Relaxed structures: amorphous Si47Al38B15 oxide

A learned potential made each cell by melting and quenching, and DFT then relaxed it at 0 K.

A cell of the glass, with its volume free (Al14B6O64Si17), relaxed in r2SCAN+rVV10:
101
Lattice="10.9048 0 0 0 10.9048 0 0 0 10.9048" pbc="T T T"
Si 8.641 1.946 0.249
O 10.099 2.551 0.226
Al 10.665 4.196 0.216
Si 4.382 10.175 0.313
Si 8.83 7.821 0.491
O 3.708 2.595 0.72
O 5.834 10.502 0.942
B 1.923 0.124 0.953
O 8.441 0.522 1.018
O 7.768 3.052 1.128
O 7.802 8.845 1.218
Si 2.456 3.451 1.338
O 3.213 10.578 1.323
Si 7.334 10.326 1.477
O 9.402 6.871 1.637
O 0.914 10.881 1.827
O 10.405 4.725 1.85
O 2.976 4.831 1.974
B 7.056 3.203 2.262
O 1.522 2.709 2.48
O 6.026 2.428 2.618
O 1.128 6.608 2.653
Al 0.465 1.184 2.924
Si 10.432 6.542 2.851
Al 9.484 4.001 3.109
O 7.394 10.754 3.104
O 9.837 2.248 3.179
O 7.636 4.139 3.178
Si 2.471 5.849 3.172
O 3.598 6.886 3.544
O 5.593 8.991 3.498
Al 8.729 0.942 3.723
O 10.135 7.947 3.694
O 10.053 10.727 3.76
O 3.719 2.624 3.944
Si 5.233 2.282 4.081
O 9.9 5.47 4.112
Al 2.105 2.961 4.334
O 6.172 6.14 4.327
Al 5.03 7.488 4.293
Si 6.21 10.242 4.251
O 1.531 1.14 4.374
O 1.983 4.824 4.384
O 5.396 0.713 4.492
Si 10.435 9.282 4.476
Si 6.821 4.739 4.657
O 1.078 9.451 4.856
O 7.93 1.684 5.023
O 5.86 3.486 4.979
Si 1.69 10.814 5.488
O 7.07 9.893 5.568
O 8.029 4.757 5.688
O 9.549 9.177 5.828
O 3.197 10.358 5.834
O 4.894 8.268 5.861
O 1.45 3.205 6.022
Al 9.474 5.648 5.973
Al 1.723 4.999 6.32
O 3.178 5.98 6.441
Si 8.278 1.883 6.584
O 0.157 5.922 6.649
Si 8.294 9.83 6.613
O 0.784 0.494 6.686
O 9.639 2.75 6.716
Si 4.001 9.247 6.722
Al 0.35 2.171 6.936
O 8.603 0.388 7.176
O 6.998 2.435 7.427
B 3.578 6.68 7.492
O 8.681 6.44 7.553
O 3.108 8.162 7.611
O 8.11 8.775 7.832
O 4.86 10.149 7.847
B 8.975 7.74 7.961
O 1.575 4.8 8.203
O 2.681 10.757 8.419
O 0.732 2.141 8.649
Al 0.531 6.211 8.638
O 10.222 7.829 8.56
O 4.101 6.386 8.693
B 3.963 10.769 8.658
O 3.366 2.686 8.966
Si 7.059 2.847 8.991
Al 1.178 0.451 9.08
O 0.068 10.052 9.055
Al 1.836 3.412 9.159
O 7.569 4.325 9.173
Al 8.547 5.668 9.245
Al 3.172 7.699 9.457
B 10.502 8.925 9.518
O 1.54 7.221 9.643
O 8.071 1.765 9.672
O 10.236 5.241 9.717
O 4.434 0.471 9.941
O 5.743 2.701 9.91
Si 4.268 2.189 10.153
O 8.087 6.987 10.246
O 4.082 8.83 10.429
O 1.769 0.771 10.689
O 10.026 8.722 10.772
O 1.523 3.843 10.903

A cell of the glass, with its volume free (Al13B5O61Si17), relaxed in r2SCAN+rVV10:
96
Lattice="10.5977 0 0 0 10.5977 0 0 0 10.5977" pbc="T T T"
Si 7.153 0.886 0.082
O 0.198 5.121 0.18
Al 5.588 7.5 0.332
Al 2.54 10.568 0.37
Si 5.689 4.837 0.485
O 7.279 8.137 0.57
O 8.541 0.38 0.664
O 2.566 1.505 1.022
Si 8.647 7.309 1.02
Al 10.196 0.582 1.061
O 6.01 1.053 1.212
O 4.796 6.033 1.264
Al 0.907 8.143 1.315
O 2.327 4.148 1.386
O 4.788 8.624 1.411
O 10.389 2.263 1.452
O 6.623 4.118 1.515
Si 1.023 5.075 1.532
O 9.795 8.315 1.509
O 2.458 9.094 1.489
O 1.365 6.589 1.95
Si 2.768 2.713 2.017
O 8.425 6.105 2.027
B 3.639 8.527 2.033
O 4.316 2.773 2.443
O 0.388 10.421 2.484
Si 5.45 1.585 2.639
O 0.031 4.374 2.816
Si 0.183 2.641 2.95
Al 4.268 6.047 2.935
Al 6.702 4.065 3.249
O 3.526 7.684 3.164
O 4.715 0.26 3.283
O 1.767 2.504 3.297
Al 9.292 5.485 3.391
O 6.514 2.361 3.549
O 3.105 5.104 3.798
O 5.823 5.635 3.783
O 10.033 1.655 4.03
Si 0.051 0.091 4.052
O 8.174 4.39 4.202
O 9.888 6.705 4.357
B 4.365 0.035 4.594
O 9.793 9.413 4.582
Al 3.011 8.01 4.914
O 1.283 0.087 5.145
O 3.852 9.478 5.063
Si 10.296 7.971 5.219
O 1.336 7.925 5.343
Si 3.435 5.079 5.355
Al 6.059 6.468 5.372
O 4.551 1.074 5.474
O 4.156 6.635 5.597
O 7.059 7.859 5.648
O 4.584 3.999 5.687
Al 8.052 4.022 5.962
O 2.147 4.911 6.262
O 6.864 2.865 6.488
O 9.622 3.635 6.494
O 7.032 5.441 6.485
O 9.326 7.87 6.574
B 7.963 7.76 6.663
Si 1.206 0.224 6.768
Si 5.434 3.375 6.924
Si 4.176 0.864 7.034
O 10.556 1.186 7.048
O 2.601 0.809 7.272
Si 10.265 2.673 7.603
O 4.997 10.195 7.607
O 4.621 2.254 7.751
Si 1.679 4.762 7.808
O 0.999 9.526 7.773
O 7.451 7.48 8.005
O 1.095 3.287 8.062
O 5.292 4.632 8.068
O 0.637 5.926 8.108
Al 6.938 5.664 8.352
O 7.953 4.321 8.791
O 3.008 4.848 8.759
O 9.333 2.412 8.904
B 4.245 4.425 9.031
O 9.305 9.429 9.082
B 8.149 3.043 9.189
Si 0.28 9.345 9.21
Si 5.067 9.737 9.155
O 5.168 8.152 9.357
Al 7.876 8.539 9.435
Al 10.58 6.364 9.612
O 6.631 10.213 9.653
O 7.189 2.289 9.848
O 3.815 10.392 9.872
O 8.967 6.934 10.023
O 0.833 7.968 10.013
O 6.313 5.957 10.05
O 4.636 3.947 10.242
O 0.784 10.457 10.381

A cell of the glass, with its volume free (Al14B6O64Si17), relaxed in r2SCAN+rVV10:
101
Lattice="11.2348 0 0 0 11.2348 0 0 0 11.2348" pbc="T T T"
O 1.125 2.733 0.326
O 8.653 1.847 0.498
O 6.653 7.017 0.511
O 10.547 5.03 0.57
O 2.032 9.077 0.559
O 6.349 0.199 0.684
Si 8.044 7.764 0.836
O 4.911 8.89 0.753
O 0.913 0.173 1.076
O 3.842 2.171 1.058
Al 3.259 8.094 1.144
Si 0.81 1.68 1.548
Al 5.966 10.12 1.647
O 8.963 6.806 1.712
O 7.661 9.086 1.822
Si 10.056 5.644 1.94
Si 9.101 1.589 1.988
O 10.632 2.057 2.189
O 2.607 4.373 2.192
O 8.989 0.03 2.406
Si 3.144 2.849 2.36
O 10.318 8.956 2.468
O 0.202 6.441 2.646
O 2.955 7.205 2.562
O 1.894 1.909 2.718
Si 8.926 9.745 2.763
Al 2.022 5.814 2.894
O 8.269 2.399 3.128
O 9.398 4.731 3.071
O 5.36 10.161 3.233
Si 11.11 7.944 3.483
O 4.235 2.769 3.566
O 1.206 8.553 4.045
Si 8.829 3.575 4.063
O 8.523 9.466 4.29
O 10.11 7.466 4.649
O 2.157 5.969 4.696
B 3.844 3.26 4.764
O 7.604 6.92 4.784
Al 2.562 7.793 4.809
O 4.128 8.431 4.816
Si 5.017 9.759 4.757
O 7.434 4.049 4.953
O 2.534 3.474 5.083
Si 8.658 8.07 5.124
O 9.91 3.317 5.179
O 4.16 10.998 5.481
O 7.128 1.278 5.635
O 4.851 3.589 5.64
O 6.307 9.63 5.71
Al 6.446 2.782 5.825
Al 7.457 5.606 5.847
Si 2.042 4.802 5.913
O 0.593 4.724 6.527
Al 6.997 11.018 6.461
O 2.139 7.858 6.589
B 4.126 0.225 6.749
Al 10.267 4.032 6.732
O 8.702 8.29 6.711
O 8.828 5.165 6.949
O 6.09 5.723 6.919
O 3.152 5.078 7.046
Al 4.792 4.511 7.32
O 3.042 0.64 7.371
O 8.376 10.56 7.395
O 5.413 0.371 7.469
O 5.896 2.98 7.638
B 8.955 9.363 7.563
O 9.997 2.547 7.702
B 2.422 7.43 7.732
B 10.67 1.491 7.798
O 0.237 0.528 7.899
B 8.899 5.448 8.355
O 9.846 9.089 8.548
Al 1.882 0.811 8.617
Si 5.744 1.602 8.578
Al 6.228 6.344 8.617
O 10.089 5.007 8.848
O 2.683 7.096 8.915
O 1.72 2.517 9.014
O 4.839 5.277 8.994
O 7.882 6.009 9.011
O 7.077 1.244 9.336
O 5.722 7.814 9.432
O 4.475 1.778 9.602
Al 3.312 5.691 9.86
O 2.006 10.972 9.939
Si 10.178 8.645 10.042
O 1.472 5.009 10.052
O 11.043 7.31 10.14
Al 11.012 5.613 10.218
Si 1.837 3.413 10.307
O 3.442 3.903 10.58
O 8.737 8.405 10.795
O 10.952 9.85 10.752
Si 4.58 2.712 10.963
Si 5.371 7.648 10.975
Al 7.099 1.509 11.081
O 6.107 3.016 11.207
O 3.948 6.797 11.191
Si 1.217 10.304 11.163

A cell of the glass, with its volume free (Al15B5O66Si18), relaxed in r2SCAN+rVV10:
104
Lattice="11.3455 0 0 0 11.3455 0 0 0 11.3455" pbc="T T T"
O 1.514 0.479 0.032
O 6.745 4.775 0.142
O 3.29 5.237 0.153
O 9.822 10.741 0.224
Al 0.587 1.902 0.288
Si 2.843 11.088 0.478
O 10.385 8.438 0.592
O 5.972 11.178 0.726
O 11.324 5.629 0.844
O 5.645 2.415 0.985
O 2.579 9.726 1.288
Al 0.822 4.286 1.405
O 3.66 0.783 1.472
Al 6.168 4.061 1.599
Si 5.252 0.928 1.671
Al 3.417 5.699 1.786
O 0.315 2.625 1.89
O 3.423 7.349 2.134
O 4.813 4.845 2.506
Si 3.095 8.848 2.514
O 2.029 4.888 2.634
O 5.693 0.901 3.194
O 9.641 3.66 3.18
O 6.939 3.788 3.166
O 4.446 9.481 3.258
Al 10.964 2.549 3.514
O 1.933 8.945 3.639
O 8.146 5.897 3.832
Si 8.363 4.263 3.877
O 5.95 7.508 4.041
Al 5.099 4.445 4.228
O 10.59 1.029 4.301
Si 1.751 4.693 4.304
O 0.854 3.392 4.417
Si 5.101 8.786 4.569
Si 5.96 1.424 4.69
Si 7.034 6.568 4.8
O 7.551 1.537 4.878
O 5.12 2.815 4.924
O 3.298 4.417 4.916
O 1.033 5.988 4.905
Si 2.204 9.247 5.188
O 6.054 5.404 5.432
O 2.403 10.841 5.435
O 8.411 3.875 5.471
O 6.164 9.575 5.486
O 3.73 8.538 5.561
O 5.342 0.532 5.859
Si 10.728 0.837 5.889
O 7.828 7.374 5.924
Si 8.201 2.397 6.118
O 1.134 8.509 6.088
Al 3.888 3.205 6.279
Al 0.455 6.915 6.255
O 0.797 1.449 6.361
Si 2.152 0.605 6.626
O 9.563 1.699 6.617
O 10.754 10.682 6.63
Si 5.813 10.602 6.722
O 3.24 1.73 6.808
B 8.774 7.775 6.76
O 10.074 7.296 6.891
O 7.203 2.405 7.349
O 4.602 4.165 7.442
O 5.129 7.125 7.439
Al 5.623 5.508 7.509
Al 4.034 8.39 7.553
O 4.656 10.01 7.631
O 0.951 6.095 7.672
O 7.09 11.004 7.667
O 8.507 8.637 7.815
O 1.794 10.992 7.912
Si 0.274 10.473 8.023
O 2.641 8.3 8.539
B 0.999 5.154 8.613
O 0.259 8.886 8.596
Al 7.165 1.346 8.708
Al 9.991 8.022 8.737
O 6.831 5.343 8.77
Al 7.844 9.931 8.994
O 11.177 4.568 9.121
O 2.195 4.725 9.101
B 1.525 8.168 9.212
O 10.876 11.282 9.172
O 8.4 0.371 9.576
B 10.09 5.194 9.615
O 5.677 0.851 9.692
O 6.966 2.882 9.839
O 10.132 6.606 9.789
Si 7.377 4.488 10
O 8.994 4.52 10.004
O 9.21 9.128 9.981
O 6.411 9.641 9.954
O 3.881 3.019 10.185
Si 9.868 0.457 10.321
O 1.238 7.568 10.359
Al 5.409 2.421 10.504
Si 2.77 4.118 10.473
Si 5.47 10.771 10.539
O 3.86 10.629 10.626
O 10.384 1.852 10.86
B 9.805 9.411 11.245
O 1.521 3.407 11.303
Al 11.2 7.057 11.3

A cell of the glass, with its volume free (Al14B6O64Si17), relaxed in r2SCAN+rVV10:
101
Lattice="11.1538 0 0 0 11.1538 0 0 0 11.1538" pbc="T T T"
Si 9.635 5.761 0.08
O 9.101 9.253 0.263
Si 8.438 1.249 0.358
Al 1.234 3.768 0.37
O 8.218 5.116 0.449
Si 5.807 2.427 0.528
Al 1.092 6.594 0.808
Si 1.93 0.549 0.907
O 6.534 8.847 1.015
O 0.354 11.005 0.988
O 1.238 2.107 1.055
O 10.484 6.664 1.078
O 7.813 0.067 1.243
O 9.474 2.073 1.283
Si 7.885 9.619 1.352
O 5.25 1.216 1.461
O 6.274 3.629 1.521
O 3.849 8.025 1.496
O 1.596 5.044 1.571
Si 7.145 4.971 1.658
O 6.151 6.196 1.82
Al 10.908 1.394 1.924
Al 5.517 7.772 1.9
O 1.546 7.799 2.051
O 2.847 0.352 2.217
B 2.851 8.237 2.341
Si 4.387 0.662 2.698
O 8.349 9.229 2.801
O 8.161 5.074 2.954
B 0.768 7.525 3.343
O 4.978 10.419 3.329
Al 2.1 5.064 3.383
O 0.215 1.283 3.531
O 11.023 8.455 3.624
O 2.925 8.807 3.585
O 3.736 5.519 3.761
O 4.387 1.773 3.863
O 1.049 6.378 3.921
O 5.33 7.838 3.859
Al 9.352 8.445 3.861
O 1.492 3.565 3.963
B 7.832 5.827 4.017
Si 4.388 9.179 4.201
O 8.575 6.913 4.439
Si 0.954 2.217 4.629
Al 5.039 6.149 4.645
O 6.745 5.434 4.822
O 2.227 1.446 5.318
O 9.292 0.351 5.404
Si 3.79 1.841 5.377
O 9.039 9.125 5.455
O 8.476 2.955 5.581
O 11.023 2.41 5.818
O 4.195 9.4 5.763
O 4.026 3.349 5.916
B 9.635 10.301 5.903
Si 9.521 1.851 6.103
Al 7.669 4.328 6.206
Al 8.471 7.441 6.235
O 4.583 0.787 6.309
O 4.614 5.875 6.498
O 6.876 7.932 6.615
O 8.627 5.681 6.792
O 10.615 10.14 6.875
Si 4.785 4.222 7.027
Si 4.327 10.494 7
O 6.323 3.917 7.135
O 9.775 7.662 7.46
B 4.118 6.708 7.625
O 9.401 1.531 7.668
O 5.671 10.027 7.781
Si 10.811 8.873 7.856
O 3.042 10.456 7.931
O 2.859 6.475 7.971
Si 6.229 8.514 7.962
O 1.124 8.317 8.083
Al 9.785 5.843 8.163
O 0.367 5.793 8.291
O 4.929 7.555 8.267
O 4.145 4.202 8.473
Si 1.488 6.839 8.745
O 2.881 1.923 8.798
O 9.478 4.234 8.871
Al 10.432 1.287 8.969
Al 2.308 0.32 9.107
O 7.274 8.498 9.174
O 0.521 0.077 9.336
O 10.19 9.22 9.34
Si 3.497 3.183 9.557
O 0.021 2.685 9.66
B 10.436 3.797 9.667
O 9.321 6.64 9.869
Al 8.765 8.324 9.93
O 9.387 0.594 10.318
O 2.415 4.03 10.358
O 1.552 6.982 10.355
O 4.693 2.8 10.611
Al 10.571 10.408 10.645
O 2.714 0.074 10.796
O 7.188 2.041 10.896
O 10.742 4.53 10.899

A cell of the glass, with its volume free (Al13B5O61Si17), relaxed in r2SCAN+rVV10:
96
Lattice="11.1852 0 0 0 11.1852 0 0 0 11.1852" pbc="T T T"
O 4.038 2.327 0.294
Al 2.602 1.441 0.394
O 9.03 3.499 0.35
O 10.622 5.918 0.531
O 8.902 0.829 0.608
O 6.662 2.4 0.696
B 0.795 6.224 0.756
O 4.61 10.151 1.028
Si 8.263 2.271 1.054
Al 9.292 7.032 1.076
O 1.303 1.632 1.442
Al 9.947 4.433 1.438
O 1.172 6.627 1.972
O 8.899 5.627 2.297
O 0.015 3.772 2.353
Si 4.371 9.601 2.547
O 8.58 2.338 2.625
O 9.603 7.788 2.62
O 3.472 8.258 2.576
Si 0.958 2.537 2.737
Al 1.931 7.71 3.005
O 2.425 3.188 3.117
B 9.482 6.56 3.199
O 5.767 9.427 3.392
O 3.442 10.698 3.354
O 0.378 1.681 3.979
O 4.887 3.049 4.006
Al 8.434 2.407 4.298
O 0.899 8.117 4.281
Si 3.317 2.958 4.412
O 10.053 6.243 4.386
O 7.426 3.814 4.685
O 6.926 1.419 4.876
Si 3.511 11.126 4.923
Si 6.151 2.875 4.98
Si 5.919 9.53 5.035
O 3.122 1.478 5.061
Si 10.828 7.514 5.081
O 5.237 5.908 5.515
O 9.695 8.608 5.457
O 4.995 10.808 5.451
O 9.312 1.535 5.569
Al 11.108 1.534 5.637
O 2.859 3.933 5.603
O 7.419 9.905 5.625
B 4.562 7.05 5.745
O 5.28 8.238 5.7
O 2.497 10.338 5.918
O 3.226 7.096 6.05
Al 7.764 0.492 6.23
O 5.708 3.26 6.505
O 0.297 6.877 6.457
O 0.709 2.682 6.638
O 0.413 0.047 6.675
Al 6.134 5.062 6.693
Si 8.814 9.121 6.728
B 1.649 10.612 6.916
Si 2.059 3.455 6.99
Al 1.984 6.413 6.993
O 7.714 5.482 7.144
O 8.984 10.719 7.191
O 6.566 0.802 7.516
O 7.89 8.08 7.516
O 1.81 4.868 7.691
O 3.139 2.601 7.874
O 10.347 8.928 7.88
Al 4.725 3.221 8.004
Al 10.911 7.305 8.138
Al 10.577 10.647 8.065
O 5.063 4.934 8.159
O 1.789 10.187 8.224
Si 8.03 6.588 8.271
O 1.49 7.246 8.546
O 9.578 6.444 8.75
Si 6.624 1.125 9.066
O 8.157 1.429 9.438
O 5.686 2.506 9.366
O 6.893 6.538 9.406
O 10.502 0.251 9.581
O 4.159 9.734 9.569
Al 5.327 5.843 9.673
Si 2.568 10.049 9.685
O 3.906 6.872 9.757
Si 2.377 7.209 9.956
O 8.351 10.067 10.091
O 5.957 0.193 10.202
Si 9.053 0.334 10.269
O 2.338 0.214 10.465
O 2.008 8.73 10.476
B 7.788 8.969 10.688
Si 5.282 10.012 10.715
O 5.335 4.594 10.905
O 1.642 6.128 10.895
O 6.42 8.885 10.853
Si 5.421 3.02 11.049
O 8.583 7.979 11.106
